Relaxed structures: TiN(001) on Zr-ended SrZrO3(010) (orthorhombic perovskite structure)

The metal film is strained to fit the substrate, and the learned potential PET-MAD placed it. DFT then relaxed the substrate's upper half and the film's two nearest planes, with the rest of the film rigid.

The substrate's slab alone (12 O, 4 Sr and 4 Zr atoms), relaxed in r2SCAN+rVV10:
20
Lattice="5.7761 0 0 0 5.8243 0 0 0 25.8774" pbc="T T F"
O 3.299 2.742 5.5
O 5.365 5.655 5.5
Sr 2.988 0.253 5.641
Sr 5.677 3.165 5.641
O 1.195 1.72 7.201
O 1.693 4.632 7.201
Zr 0.006 0.031 7.485
Zr 2.882 2.943 7.485
O 4.122 1.245 7.846
O 4.542 4.157 7.846
O 0.417 0.048 9.582
O 2.469 2.96 9.581
Sr 5.712 2.806 9.713
Sr 2.951 5.716 9.71
O 4.282 1.399 11.309
O 4.386 4.309 11.301
Zr 2.824 2.883 11.531
Zr 0.064 5.796 11.527
O 1.36 1.53 11.835
O 1.532 4.442 11.838

The substrate's slab alone (12 O, 4 Sr and 4 Zr atoms), relaxed in r2SCAN+rVV10:
20
Lattice="5.7761 0 0 0 5.8243 0 0 0 25.8774" pbc="T T F"
O 3.299 2.742 5.5
O 5.365 5.655 5.5
Sr 2.988 0.253 5.641
Sr 5.677 3.165 5.641
O 1.195 1.72 7.201
O 1.693 4.632 7.201
Zr 0.006 0.031 7.485
Zr 2.882 2.943 7.485
O 4.122 1.245 7.846
O 4.542 4.157 7.846
O 0.417 0.056 9.583
O 2.47 2.969 9.582
Sr 5.709 2.789 9.711
Sr 2.953 5.702 9.711
O 4.255 1.384 11.312
O 4.404 4.295 11.314
Zr 2.823 2.887 11.531
Zr 0.068 5.8 11.533
O 1.321 1.574 11.84
O 1.568 4.483 11.838

The strained film alone (16 N and 16 Ti atoms), relaxed in r2SCAN+rVV10:
32
Lattice="5.7761 0 0 0 5.8243 0 0 0 25.8774" pbc="T T F"
N 0.164 0.724 13.912
N 3.052 0.724 13.912
N 0.164 3.636 13.912
N 3.052 3.636 13.912
Ti 1.608 2.18 14.085
Ti 4.496 2.18 14.085
Ti 1.608 5.092 14.085
Ti 4.496 5.092 14.085
Ti 0.164 0.724 16.102
Ti 3.052 0.724 16.102
N 1.608 2.18 16.116
N 4.496 2.18 16.116
Ti 0.164 3.636 16.102
Ti 3.052 3.636 16.102
N 1.608 5.093 16.116
N 4.496 5.093 16.116
N 0.164 0.724 18.271
N 3.052 0.724 18.271
Ti 1.608 2.18 18.27
Ti 4.496 2.18 18.27
N 0.164 3.636 18.271
N 3.052 3.636 18.271
Ti 1.608 5.092 18.27
Ti 4.496 5.092 18.27
Ti 0.164 0.724 20.383
Ti 3.052 0.724 20.383
N 1.608 2.18 20.383
N 4.496 2.18 20.383
Ti 0.164 3.636 20.383
Ti 3.052 3.636 20.383
N 1.608 5.092 20.383
N 4.496 5.092 20.383
